Crystal record: ZnBi2F12 (P-1)

The starting structure is a guess, made by putting other elements into another crystal's structure, and relaxing or resizing it with learned potentials.

The geometry is from r2SCAN+D3(BJ) (our DFT code, 500 eV cutoff) under symmetry constraints. Single-point runs followed with G0W0@r2SCAN (VASP). Values from rVV10 (our DFT code) follow a separate relaxation.

Computing times, on virtual CPUs of a shared AMD EPYC server
Method | k-points | One run
r2SCAN+D3(BJ) (our DFT code) | 6×6×3 | 89 s on 1 CPU
r2SCAN+D3(BJ) (VASP) | 6×6×3 | not given
rVV10 (our DFT code) | 6×6×3 | 69 s on 1 CPU
r2SCAN+D3(BJ)+SOC (our DFT code) | 6×6×3 | 91 s on 2 CPUs
HSE06+D3(BJ) (our DFT code) | 3×3×2 | 54 s on 1 CPU
HISS+SOC (our DFT code) | 3×3×2 | 3.4 min on 2 CPUs
G0W0@r2SCAN (VASP) | 4×4×2 | not given
One run is the wall time to compute the 15-atom cell from scratch, at fixed geometry with those k-points, plus any analysis of its bands, orbitals and charges, which differs between methods.

The G0W0@r2SCAN gap is rough, as its basis and k-mesh aren't fully converged. Spin-orbit coupling is left out of the properties listed below, though the crystal holds Bi.

The crystal is triclinic (P-1). Its primitive cell in POSCAR format:
ZnBi2F12
1.0
5.036 -0.0076 -0.0171
2.4701 4.8929 -0.0419
0.092 2.6726 8.2524
F Zn Bi
12 1 2
Direct
0.0018 0.2586 0.1262
0.9982 0.7414 0.8738
0.048 0.2502 0.4589
0.952 0.7498 0.5411
0.0637 0.2583 0.8036
0.9363 0.7417 0.1964
0.446 0.7521 0.0596
0.554 0.2479 0.9404
0.4475 0.7492 0.3782
0.5525 0.2508 0.6218
0.4651 0.7572 0.7128
0.5349 0.2428 0.2872
0 0 0
0.2653 0.5162 0.7283
0.7347 0.4838 0.2717

Property | r2SCAN+D3(BJ) | G0W0@r2SCAN | rVV10
Band gap (eV) | 2.82 | 5.57 | 1.85
Formation energy (eV/atom) | −2.115 | n/a | −2.001
Volume per atom (Å³) | 13.60 | n/a | 14.04
Bulk modulus (GPa) | n/a | n/a | 25

In r2SCAN+D3(BJ) the gap is direct; the valence edge is mainly F p and Zn d; the conduction edge is mainly F p and Bi s.

At 0 K, rVV10 finds no imaginary vibration at the zone centre.